Relaxed structures from a DFT study of Yb in place of Al at the 180° domain wall on (10-10) in wurtzite AlN

They can include metastable forms and reference structures, such as a clean host or a free molecule. Learned potentials proposed many of the starting structures, and made any amorphous part.

The defect with the wall at one place (Al215N216Yb), relaxed in r2SCAN+rVV10:
432
Lattice="14.9181 0 0 0 12.4148 0 -0.0006 1.5534 24.2525" pbc="T T T"
N 2.71 2.242 0.941
Al 4.63 2.242 0.948
N 7.682 2.243 0.942
Al 9.602 2.243 0.948
N 12.656 2.243 0.946
N 2.712 5.347 0.944
Al 4.632 5.346 0.949
N 7.682 5.346 0.942
Al 9.602 5.346 0.949
N 12.653 5.347 0.95
N 2.712 8.449 0.943
Al 4.632 8.449 0.949
N 7.682 8.45 0.942
Al 9.602 8.45 0.949
N 12.653 8.449 0.95
N 2.711 11.554 0.941
Al 4.631 11.554 0.948
N 7.682 11.554 0.942
Al 9.602 11.554 0.948
N 12.656 11.553 0.946
Al 14.575 2.242 0.954
Al 14.573 5.349 0.961
Al 14.573 8.447 0.961
Al 14.575 11.554 0.953
N 0.241 0.691 1.818
Al 2.129 0.691 1.804
N 5.213 0.691 1.815
Al 7.1 0.691 1.803
N 10.185 0.691 1.815
Al 12.073 0.691 1.806
N 0.241 3.794 1.819
Al 2.129 3.794 1.804
N 5.213 3.794 1.815
Al 7.101 3.794 1.804
N 10.185 3.794 1.816
Al 12.072 3.794 1.807
N 0.242 6.898 1.825
Al 2.129 6.898 1.806
N 5.214 6.898 1.816
Al 7.101 6.898 1.804
N 10.183 6.898 1.817
Al 12.07 6.898 1.809
N 0.241 10.002 1.818
Al 2.129 10.002 1.804
N 5.213 10.002 1.815
Al 7.101 10.002 1.803
N 10.184 10.002 1.815
Al 12.072 10.002 1.806
N 2.72 0.691 3.602
Al 4.616 0.691 3.61
N 7.692 0.691 3.602
Al 9.588 0.691 3.61
N 12.665 0.691 3.604
Al 14.561 0.691 3.612
N 2.72 3.794 3.603
Al 4.616 3.794 3.61
N 7.692 3.794 3.603
Al 9.588 3.794 3.611
N 12.665 3.794 3.605
Al 14.561 3.794 3.613
N 2.721 6.898 3.604
Al 4.617 6.898 3.611
N 7.692 6.898 3.603
Al 9.587 6.898 3.611
N 12.664 6.898 3.607
Al 14.561 6.898 3.615
N 2.721 10.002 3.602
Al 4.616 10.002 3.61
N 7.692 10.002 3.602
Al 9.588 10.002 3.61
N 12.665 10.002 3.604
Al 14.561 10.003 3.611
N 0.234 2.242 4.498
Al 2.13 2.243 4.49
N 5.206 2.243 4.497
Al 7.102 2.243 4.49
N 10.178 2.243 4.498
Al 12.074 2.242 4.492
N 0.234 5.346 4.499
Al 2.13 5.346 4.49
N 5.207 5.346 4.498
Al 7.102 5.346 4.49
N 10.178 5.346 4.498
Al 12.074 5.346 4.492
N 0.234 8.451 4.497
Al 2.13 8.45 4.489
N 5.207 8.45 4.497
Al 7.102 8.45 4.49
N 10.178 8.45 4.497
Al 12.074 8.451 4.491
N 0.234 11.554 4.497
Al 2.13 11.554 4.489
N 5.207 11.554 4.497
Al 7.102 11.554 4.49
N 10.178 11.554 4.497
Al 12.074 11.554 4.491
N 2.728 2.243 6.284
Al 4.615 2.243 6.296
N 7.699 2.243 6.285
Al 9.586 2.243 6.296
N 12.672 2.243 6.286
Al 14.56 2.243 6.296
N 2.729 5.346 6.284
Al 4.615 5.346 6.296
N 7.699 5.346 6.285
Al 9.586 5.346 6.297
N 12.672 5.347 6.286
Al 14.56 5.347 6.296
N 2.73 8.45 6.282
Al 4.616 8.45 6.295
N 7.699 8.45 6.285
Al 9.586 8.45 6.296
N 12.672 8.45 6.284
Al 14.56 8.451 6.293
N 2.729 11.554 6.284
Al 4.616 11.554 6.296
N 7.699 11.554 6.285
Al 9.586 11.554 6.296
N 12.672 11.553 6.285
Al 14.56 11.553 6.295
Al 2.145 0.691 7.15
Al 2.146 6.899 7.148
Al 2.147 10.002 7.148
N 0.226 0.69 7.153
N 5.197 0.691 7.158
Al 7.116 0.691 7.152
N 10.168 0.691 7.157
Al 12.088 0.691 7.152
N 0.226 3.795 7.153
Al 2.145 3.795 7.15
N 5.197 3.794 7.158
Al 7.116 3.794 7.152
N 10.168 3.795 7.157
Al 12.088 3.795 7.152
N 0.227 6.901 7.151
N 5.197 6.899 7.158
Al 7.117 6.899 7.152
N 10.167 6.899 7.157
Al 12.087 6.899 7.15
N 0.227 10 7.152
N 5.197 10.002 7.158
Al 7.117 10.002 7.152
N 10.167 10.002 7.157
Al 12.087 10.002 7.15
Al 0.322 0.689 9.029
N 2.242 0.69 9.028
Al 5.295 0.691 9.036
N 7.215 0.691 9.03
Al 10.267 0.691 9.035
N 12.186 0.69 9.029
Al 0.322 3.797 9.029
N 2.243 3.796 9.028
Al 5.295 3.795 9.036
N 7.214 3.795 9.03
Al 10.267 3.796 9.035
N 12.186 3.796 9.029
Al 0.324 6.904 9.026
N 2.244 6.901 9.026
Al 5.296 6.9 9.035
N 7.215 6.899 9.03
Al 10.266 6.9 9.034
N 12.185 6.901 9.027
Al 0.324 9.997 9.026
N 2.244 10 9.026
Al 5.296 10.001 9.035
N 7.215 10.002 9.03
Al 10.266 10.001 9.034
N 12.185 10 9.027
Al 2.823 2.243 9.89
N 4.711 2.243 9.903
Al 7.796 2.243 9.892
N 9.684 2.243 9.902
Al 12.769 2.243 9.888
N 14.656 2.243 9.888
Al 2.826 5.349 9.888
N 4.713 5.348 9.902
Al 7.795 5.348 9.892
N 9.682 5.348 9.901
Al 12.768 5.35 9.886
N 14.656 5.355 9.884
Al 2.825 8.45 9.892
N 4.713 8.45 9.905
Al 7.796 8.45 9.894
N 9.683 8.45 9.903
Al 12.768 8.45 9.891
N 14.657 8.45 9.9
N 14.656 11.546 9.884
Al 2.826 11.552 9.888
N 4.713 11.553 9.902
Al 7.795 11.553 9.892
N 9.682 11.553 9.901
Al 12.768 11.551 9.886
Al 0.333 2.243 11.68
N 2.232 2.243 11.689
Al 5.311 2.243 11.696
N 7.204 2.243 11.691
Al 10.283 2.243 11.695
N 12.179 2.243 11.688
Al 5.311 5.349 11.695
N 7.205 5.349 11.691
Al 10.281 5.35 11.694
Al 0.341 5.363 11.67
N 2.236 5.351 11.686
N 12.174 5.354 11.682
Al 0.338 8.451 11.694
N 2.233 8.451 11.691
Al 5.311 8.451 11.698
N 7.205 8.451 11.692
Al 10.283 8.451 11.696
N 12.178 8.451 11.689
Al 0.341 11.539 11.67
N 12.174 11.547 11.682
N 2.236 11.55 11.686
Al 5.311 11.552 11.695
N 7.205 11.552 11.691
Al 10.281 11.552 11.694
N 14.661 3.819 12.532
N 14.662 13.082 12.532
Al 2.823 3.797 12.578
N 4.722 3.797 12.586
Al 7.793 3.796 12.581
N 9.688 3.796 12.58
Al 12.763 3.803 12.571
Al 2.821 6.899 12.585
N 4.719 6.899 12.589
Al 7.792 6.9 12.587
N 9.691 6.9 12.588
Al 12.765 6.9 12.582
N 14.665 6.9 12.584
Al 2.821 10.002 12.585
N 4.719 10.002 12.589
Al 7.792 10.002 12.587
N 9.691 10.001 12.588
Al 12.765 10.001 12.583
N 14.665 10.001 12.584
Al 2.823 13.104 12.578
N 4.722 13.104 12.586
Al 7.793 13.105 12.581
N 9.688 13.105 12.58
Al 12.763 13.098 12.571
Al 0.331 3.816 14.31
Al 0.331 13.086 14.31
N 2.235 3.794 14.375
Al 5.326 3.8 14.374
N 7.221 3.798 14.378
Al 10.266 3.805 14.374
N 12.154 3.816 14.361
Al 0.335 6.899 14.377
N 2.233 6.897 14.38
Al 5.307 6.9 14.382
N 7.203 6.901 14.38
Al 10.282 6.902 14.38
N 12.18 6.902 14.377
Al 0.335 10.003 14.377
N 2.233 10.005 14.381
Al 5.307 10.002 14.382
N 7.203 10.001 14.38
Al 10.282 10 14.38
N 12.18 9.999 14.377
N 2.235 13.107 14.375
Al 5.326 13.101 14.375
N 7.221 13.104 14.378
Al 10.266 13.096 14.374
N 12.154 13.085 14.361
N 14.583 2.243 15.024
Al 12.726 2.243 15.207
Al 2.874 2.243 15.252
N 4.76 2.243 15.256
Al 7.8 2.243 15.281
N 9.708 2.243 15.282
Al 2.824 5.345 15.278
N 4.725 5.345 15.28
Al 12.759 5.349 15.275
N 14.665 5.34 15.28
Al 7.796 5.353 15.274
N 9.686 5.354 15.274
Al 2.822 8.451 15.275
N 4.719 8.451 15.278
Al 7.793 8.451 15.277
N 9.691 8.451 15.278
Al 12.766 8.451 15.277
N 14.667 8.451 15.275
Al 7.796 11.549 15.274
N 9.686 11.548 15.274
Al 2.824 11.557 15.278
N 4.725 11.557 15.28
Al 12.759 11.553 15.275
N 14.665 11.561 15.28
Yb 0.266 2.244 17.066
N 2.428 2.244 17.07
Al 5.298 2.244 17.071
N 7.209 2.244 17.071
Al 10.313 2.244 17.071
N 12.257 2.244 17.069
N 2.235 5.348 17.073
N 7.221 5.35 17.07
Al 0.332 5.407 17.087
Al 5.326 5.355 17.071
Al 10.266 5.357 17.067
N 12.154 5.37 17.061
Al 0.342 8.451 17.068
N 2.24 8.451 17.069
Al 5.308 8.451 17.07
N 7.205 8.451 17.07
Al 10.277 8.451 17.071
N 12.172 8.451 17.067
Al 0.332 11.495 17.087
Al 5.326 11.547 17.071
Al 10.266 11.544 17.067
N 12.154 11.533 17.061
N 2.236 11.554 17.073
N 7.221 11.552 17.07
Al 2.875 3.815 17.979
N 4.761 3.814 17.98
Al 7.801 3.792 17.965
N 9.709 3.791 17.967
Al 12.727 3.852 18.002
Al 2.827 6.902 17.969
N 4.724 6.901 17.969
Al 7.795 6.903 17.97
N 9.688 6.904 17.973
Al 12.765 6.908 17.968
N 14.662 6.938 17.977
Al 2.827 10 17.969
N 4.724 10.001 17.969
Al 7.795 9.999 17.97
N 9.688 9.998 17.973
Al 12.765 9.994 17.968
N 14.662 9.963 17.977
Al 2.875 13.087 17.979
N 4.761 13.088 17.98
Al 7.801 13.11 17.965
N 9.709 13.111 17.967
Al 12.727 13.05 18.002
N 14.585 4.003 18.094
N 14.585 12.899 18.094
Al 0.33 3.841 19.817
N 2.235 3.8 19.763
Al 5.325 3.8 19.771
N 7.221 3.797 19.764
Al 10.265 3.797 19.776
N 12.154 3.8 19.79
Al 0.329 6.906 19.773
N 2.233 6.899 19.762
Al 5.308 6.901 19.765
N 7.205 6.901 19.762
Al 10.28 6.901 19.765
N 12.179 6.9 19.764
Al 0.329 9.996 19.773
N 2.233 10.003 19.762
Al 5.308 10.002 19.765
N 7.205 10.001 19.762
Al 10.28 10.002 19.765
N 12.179 10.002 19.764
Al 0.33 13.061 19.817
N 2.235 13.103 19.763
Al 5.325 13.103 19.771
N 7.221 13.105 19.764
Al 10.265 13.105 19.776
N 12.154 13.102 19.79
Al 2.827 2.244 20.651
N 4.726 2.244 20.656
Al 7.799 2.244 20.659
N 9.687 2.244 20.667
Al 12.762 2.244 20.658
N 14.665 2.244 20.657
N 4.723 5.349 20.662
Al 2.828 5.351 20.658
Al 7.798 5.352 20.656
N 9.689 5.354 20.664
Al 12.768 5.354 20.669
N 14.662 5.378 20.709
Al 2.823 8.451 20.654
N 4.718 8.451 20.659
Al 7.798 8.451 20.654
N 9.693 8.451 20.661
Al 12.771 8.451 20.659
N 14.665 8.451 20.674
N 9.689 11.549 20.664
Al 12.768 11.548 20.668
N 14.662 11.525 20.709
Al 2.828 11.551 20.658
N 4.723 11.553 20.662
Al 7.798 11.55 20.656
N 2.227 2.244 22.445
N 7.197 2.244 22.45
N 7.198 5.348 22.449
N 2.227 8.451 22.449
N 7.198 8.451 22.447
N 7.198 11.554 22.449
Al 0.337 2.244 22.464
Al 5.31 2.244 22.459
Al 10.284 2.244 22.463
N 12.173 2.244 22.455
N 2.23 5.35 22.453
Al 5.311 5.349 22.461
Al 10.282 5.35 22.463
Al 0.342 5.359 22.487
N 12.168 5.351 22.46
Al 0.338 8.451 22.469
Al 5.311 8.451 22.458
Al 10.283 8.451 22.46
N 12.171 8.451 22.453
Al 0.342 11.543 22.487
N 2.23 11.553 22.453
Al 5.311 11.554 22.461
Al 10.282 11.553 22.463
N 12.168 11.551 22.46
Al 2.811 3.795 23.317
N 4.729 3.796 23.322
Al 7.781 3.796 23.316
N 9.7 3.796 23.323
Al 12.755 3.797 23.321
N 14.676 3.796 23.329
Al 2.812 6.902 23.319
N 4.731 6.901 23.324
Al 7.781 6.9 23.317
N 9.699 6.901 23.324
Al 12.755 6.902 23.325
N 14.676 6.907 23.343
Al 2.812 10.001 23.319
N 4.731 10.002 23.324
Al 7.781 10.002 23.317
N 9.699 10.002 23.324
Al 12.756 10.001 23.325
N 14.676 9.996 23.343
Al 2.81 13.107 23.316
N 4.729 13.107 23.322
Al 7.781 13.107 23.316
N 9.7 13.106 23.323
Al 12.754 13.105 23.321
N 14.676 13.107 23.329

The defect with the wall at one place (Al215N216Yb), relaxed in r2SCAN+rVV10:
432
Lattice="14.9181 0 0 0 12.4148 0 -0.0006 1.5534 24.2525" pbc="T T T"
N 2.726 2.245 0.935
Al 4.644 2.244 0.943
N 7.696 2.243 0.938
Al 9.615 2.243 0.944
N 12.667 2.244 0.935
Al 14.587 2.248 0.934
N 2.725 5.344 0.935
Al 4.644 5.345 0.943
N 7.696 5.345 0.938
Al 9.614 5.345 0.944
N 12.667 5.344 0.935
Al 14.587 5.341 0.935
N 2.724 8.449 0.937
Al 4.644 8.449 0.944
N 7.696 8.45 0.939
Al 9.615 8.45 0.944
N 12.668 8.449 0.936
Al 14.589 8.447 0.937
N 2.724 11.555 0.938
Al 4.644 11.554 0.944
N 7.696 11.554 0.939
Al 9.615 11.553 0.944
N 12.668 11.555 0.937
Al 14.589 11.556 0.938
N 0.255 0.699 1.793
Al 2.142 0.694 1.795
N 5.228 0.692 1.81
Al 7.115 0.692 1.801
N 10.197 0.692 1.81
Al 12.084 0.693 1.796
N 0.253 3.794 1.809
Al 2.142 3.794 1.799
N 5.227 3.794 1.812
Al 7.114 3.794 1.802
N 10.198 3.794 1.813
Al 12.085 3.794 1.801
N 0.255 6.89 1.793
Al 2.142 6.895 1.795
N 5.228 6.897 1.81
Al 7.115 6.897 1.801
N 10.197 6.897 1.81
Al 12.084 6.896 1.796
N 0.254 10.002 1.797
Al 2.141 10.002 1.797
N 5.226 10.002 1.81
Al 7.114 10.002 1.801
N 10.199 10.002 1.812
Al 12.087 10.002 1.799
N 2.736 0.698 3.591
Al 4.629 0.694 3.603
N 7.705 0.693 3.6
Al 9.6 0.693 3.604
N 12.674 0.695 3.594
Al 14.569 0.707 3.579
N 2.732 3.795 3.597
Al 4.627 3.795 3.605
N 7.705 3.795 3.601
Al 9.6 3.794 3.607
N 12.677 3.795 3.6
Al 14.572 3.794 3.603
N 2.736 6.891 3.591
Al 4.629 6.896 3.603
N 7.705 6.896 3.6
Al 9.6 6.896 3.604
N 12.674 6.894 3.595
Al 14.569 6.883 3.579
N 2.732 10.002 3.597
Al 4.627 10.002 3.603
N 7.706 10.002 3.599
Al 9.599 10.002 3.605
N 12.678 10.002 3.598
Al 14.577 10.002 3.589
N 0.249 8.426 4.441
N 0.249 11.578 4.441
N 0.245 2.244 4.493
Al 2.146 2.244 4.491
N 5.22 2.244 4.497
Al 7.118 2.244 4.495
N 10.191 2.243 4.498
Al 12.089 2.243 4.494
N 0.245 5.345 4.493
Al 2.146 5.345 4.492
N 5.22 5.345 4.497
Al 7.118 5.346 4.495
N 10.191 5.346 4.498
Al 12.089 5.346 4.494
Al 2.147 8.442 4.48
N 5.222 8.449 4.489
Al 7.117 8.449 4.49
N 10.188 8.448 4.495
Al 12.087 8.448 4.487
Al 2.147 11.562 4.48
N 5.222 11.555 4.489
Al 7.117 11.555 4.49
N 10.188 11.556 4.495
Al 12.087 11.556 4.487
Al 14.579 8.43 6.219
Al 14.579 11.574 6.219
N 2.73 2.246 6.285
Al 4.628 2.246 6.289
N 7.707 2.245 6.288
Al 9.603 2.243 6.29
N 12.677 2.241 6.29
Al 14.576 2.243 6.286
N 2.73 5.343 6.285
Al 4.628 5.344 6.289
N 7.707 5.345 6.288
Al 9.603 5.346 6.29
N 12.677 5.348 6.29
Al 14.576 5.347 6.286
N 2.756 8.429 6.27
Al 4.644 8.44 6.283
N 7.689 8.448 6.287
Al 9.584 8.445 6.283
N 12.676 8.451 6.284
N 2.756 11.575 6.27
Al 4.644 11.564 6.283
N 7.689 11.556 6.287
Al 9.584 11.559 6.283
N 12.676 11.553 6.284
N 0.327 10.002 6.934
Al 2.184 10.002 7.116
N 0.245 0.684 7.189
Al 2.151 0.693 7.184
N 5.223 0.698 7.183
Al 7.114 0.696 7.183
N 10.185 0.689 7.189
Al 12.087 0.688 7.187
N 0.243 3.795 7.184
Al 2.144 3.795 7.186
N 5.22 3.795 7.187
Al 7.117 3.795 7.186
N 10.191 3.795 7.187
Al 12.088 3.795 7.184
N 0.245 6.905 7.189
Al 2.151 6.897 7.184
N 5.224 6.892 7.183
Al 7.114 6.893 7.183
N 10.185 6.901 7.189
Al 12.087 6.901 7.187
N 5.202 10.002 7.191
Al 7.11 10.002 7.19
N 10.15 10.002 7.165
Al 12.036 10.002 7.161
N 2.756 0.713 8.97
Al 4.644 0.701 8.976
N 7.689 0.694 8.979
Al 9.584 0.699 8.98
N 12.675 0.692 8.982
Al 14.579 0.751 8.996
N 2.739 3.795 8.976
Al 4.633 3.795 8.98
N 7.705 3.795 8.979
Al 9.602 3.795 8.98
N 12.67 3.795 8.977
Al 14.569 3.795 8.977
Al 14.578 6.839 8.996
N 2.756 6.877 8.97
Al 4.644 6.888 8.976
N 7.689 6.896 8.979
Al 9.584 6.891 8.98
N 12.675 6.898 8.982
N 2.653 10.002 8.978
Al 4.597 10.002 8.98
N 7.701 10.002 8.98
Al 9.612 10.002 8.98
N 12.482 10.002 8.979
Yb 14.645 10.002 8.976
N 5.222 2.248 9.882
Al 7.115 2.247 9.879
N 10.186 2.244 9.878
Al 12.083 2.246 9.878
N 0.248 2.283 9.886
Al 2.145 2.252 9.877
N 0.248 5.307 9.886
Al 2.145 5.337 9.877
N 5.222 5.342 9.882
Al 7.115 5.343 9.879
N 10.186 5.345 9.878
Al 12.083 5.344 9.878
Al 2.183 8.394 9.911
N 10.15 8.432 9.888
Al 12.035 8.431 9.888
N 5.201 8.454 9.876
Al 7.109 8.454 9.874
Al 2.183 11.611 9.911
N 5.201 11.55 9.876
Al 7.109 11.55 9.874
N 10.15 11.572 9.888
Al 12.035 11.573 9.888
N 0.325 8.243 10.004
N 0.326 11.762 10.004
N 2.731 2.244 11.672
Al 4.63 2.245 11.674
N 7.705 2.245 11.671
Al 9.602 2.244 11.673
N 12.677 2.243 11.671
Al 14.581 2.25 11.682
N 2.731 5.346 11.673
Al 4.63 5.345 11.674
N 7.705 5.345 11.671
Al 9.602 5.346 11.673
N 12.677 5.347 11.671
Al 14.581 5.34 11.682
N 2.756 8.446 11.699
Al 4.644 8.449 11.685
N 7.689 8.449 11.673
Al 9.585 8.447 11.68
N 12.675 8.447 11.671
Al 14.58 8.405 11.726
N 2.756 11.559 11.699
Al 4.644 11.556 11.685
N 7.689 11.556 11.673
Al 9.585 11.558 11.68
N 12.675 11.558 11.671
Al 14.58 11.6 11.726
N 0.245 3.795 12.583
Al 2.139 3.795 12.567
N 5.217 3.795 12.57
Al 7.112 3.795 12.563
N 10.192 3.795 12.568
Al 12.087 3.795 12.563
N 0.247 6.868 12.618
Al 2.142 6.892 12.577
N 5.221 6.892 12.573
Al 7.112 6.894 12.565
N 10.187 6.897 12.571
Al 12.082 6.895 12.567
N 0.245 10.002 12.566
Al 2.147 10.002 12.567
N 5.223 10.002 12.576
Al 7.111 10.002 12.568
N 10.184 10.002 12.564
Al 12.083 10.002 12.559
N 0.247 13.136 12.618
Al 2.142 13.113 12.577
N 5.221 13.112 12.573
Al 7.112 13.111 12.565
N 10.187 13.108 12.571
Al 12.082 13.11 12.567
N 2.738 3.795 14.361
Al 4.627 3.795 14.369
N 7.712 3.795 14.356
Al 9.599 3.795 14.367
N 12.682 3.795 14.358
Al 14.572 3.795 14.378
N 2.742 6.895 14.369
Al 4.628 6.897 14.371
N 7.712 6.898 14.358
Al 9.599 6.898 14.37
N 12.68 6.897 14.362
Al 14.568 6.887 14.396
N 2.737 10.003 14.364
Al 4.626 10.003 14.372
N 7.713 10.003 14.359
Al 9.6 10.003 14.367
N 12.683 10.003 14.354
Al 14.572 10.003 14.373
N 2.742 13.11 14.369
Al 4.628 13.108 14.371
N 7.712 13.107 14.358
Al 9.599 13.107 14.37
N 12.68 13.108 14.362
Al 14.568 13.118 14.396
Al 2.154 2.246 15.234
N 5.21 2.245 15.233
Al 7.129 2.244 15.226
N 10.179 2.245 15.233
Al 12.097 2.245 15.228
Al 2.154 5.345 15.234
N 5.21 5.345 15.233
Al 7.129 5.346 15.226
N 10.179 5.346 15.233
Al 12.097 5.345 15.228
Al 2.155 8.449 15.23
N 0.233 8.451 15.238
N 5.21 8.45 15.232
Al 7.129 8.451 15.225
N 10.18 8.451 15.23
Al 12.099 8.451 15.225
N 0.233 11.554 15.238
Al 2.155 11.556 15.23
N 5.21 11.555 15.232
Al 7.129 11.555 15.225
N 10.181 11.554 15.231
Al 12.099 11.554 15.225
N 0.234 2.251 15.251
N 0.234 5.34 15.251
Al 0.337 2.246 17.122
N 2.257 2.245 17.111
Al 5.308 2.244 17.11
N 7.228 2.244 17.103
Al 10.278 2.244 17.111
N 12.198 2.244 17.105
Al 0.337 5.344 17.122
N 2.257 5.346 17.111
Al 5.308 5.347 17.11
N 7.228 5.347 17.103
Al 10.278 5.347 17.111
N 12.198 5.347 17.105
Al 0.335 8.452 17.114
N 2.254 8.451 17.107
Al 5.308 8.451 17.109
N 7.228 8.451 17.103
Al 10.279 8.451 17.109
N 12.199 8.451 17.103
Al 0.335 11.554 17.115
N 2.254 11.555 17.107
Al 5.308 11.555 17.109
N 7.228 11.555 17.103
Al 10.28 11.555 17.109
N 12.2 11.555 17.103
Al 2.84 3.795 17.971
N 4.727 3.795 17.978
Al 7.809 3.795 17.966
N 9.696 3.795 17.977
Al 12.781 3.795 17.967
N 14.668 3.795 17.986
Al 2.838 6.899 17.968
N 4.726 6.899 17.977
Al 7.809 6.899 17.965
N 9.697 6.9 17.976
Al 12.781 6.899 17.965
N 14.669 6.9 17.979
Al 2.837 10.003 17.967
N 4.725 10.003 17.976
Al 7.809 10.003 17.965
N 9.697 10.003 17.976
Al 12.781 10.003 17.965
N 14.669 10.003 17.979
Al 2.838 13.106 17.968
N 4.726 13.106 17.977
Al 7.809 13.106 17.965
N 9.697 13.106 17.976
Al 12.781 13.107 17.965
N 14.669 13.106 17.98
Al 0.349 3.795 19.776
N 2.246 3.795 19.768
Al 5.323 3.795 19.772
N 7.218 3.795 19.764
Al 10.293 3.795 19.772
N 12.189 3.795 19.765
Al 0.349 6.9 19.773
N 2.245 6.9 19.765
Al 5.322 6.9 19.771
N 7.218 6.899 19.764
Al 10.294 6.9 19.771
N 12.19 6.9 19.763
Al 0.349 10.003 19.773
N 2.245 10.003 19.765
Al 5.322 10.003 19.771
N 7.218 10.003 19.763
Al 10.294 10.003 19.771
N 12.19 10.003 19.763
Al 0.349 13.106 19.774
N 2.245 13.106 19.766
Al 5.322 13.106 19.772
N 7.218 13.106 19.764
Al 10.294 13.106 19.771
N 12.19 13.106 19.764
Al 2.836 2.243 20.653
N 4.732 2.243 20.659
Al 7.808 2.244 20.652
N 9.704 2.243 20.659
Al 12.78 2.244 20.651
N 14.676 2.243 20.66
Al 2.837 5.348 20.652
N 4.732 5.348 20.659
Al 7.808 5.348 20.651
N 9.703 5.348 20.658
Al 12.78 5.348 20.65
N 14.676 5.348 20.658
Al 2.836 8.451 20.652
N 4.732 8.451 20.659
Al 7.808 8.451 20.651
N 9.703 8.451 20.658
Al 12.78 8.451 20.651
N 14.676 8.451 20.659
Al 2.836 11.555 20.653
N 4.732 11.555 20.659
Al 7.808 11.555 20.651
N 9.704 11.555 20.659
Al 12.78 11.555 20.651
N 14.676 11.554 20.659
N 2.238 2.244 22.448
N 7.211 2.244 22.447
N 12.181 2.244 22.445
N 2.238 5.348 22.445
N 7.211 5.348 22.446
N 12.18 5.348 22.444
N 2.238 8.451 22.447
N 7.211 8.451 22.446
N 12.181 8.451 22.445
N 2.238 11.555 22.447
N 7.211 11.555 22.447
N 12.182 11.555 22.445
Al 0.35 2.244 22.457
Al 5.324 2.244 22.458
Al 10.294 2.244 22.457
Al 0.351 5.348 22.454
Al 5.324 5.348 22.457
Al 10.294 5.348 22.456
Al 0.35 8.451 22.456
Al 5.324 8.451 22.457
Al 10.294 8.451 22.457
Al 0.35 11.555 22.457
Al 5.324 11.555 22.458
Al 10.295 11.555 22.457
Al 2.823 3.797 23.312
N 4.743 3.796 23.318
Al 7.793 3.796 23.313
N 9.713 3.796 23.319
Al 12.764 3.797 23.309
N 14.683 3.798 23.313
Al 2.823 6.899 23.312
N 4.743 6.899 23.318
Al 7.793 6.899 23.313
N 9.713 6.899 23.319
Al 12.764 6.899 23.309
N 14.683 6.898 23.313
Al 2.822 10.003 23.313
N 4.742 10.003 23.319
Al 7.794 10.003 23.313
N 9.713 10.003 23.319
Al 12.765 10.003 23.311
N 14.684 10.002 23.314
Al 2.822 13.107 23.313
N 4.742 13.107 23.319
Al 7.793 13.107 23.314
N 9.713 13.107 23.32
Al 12.765 13.107 23.311
N 14.684 13.107 23.314
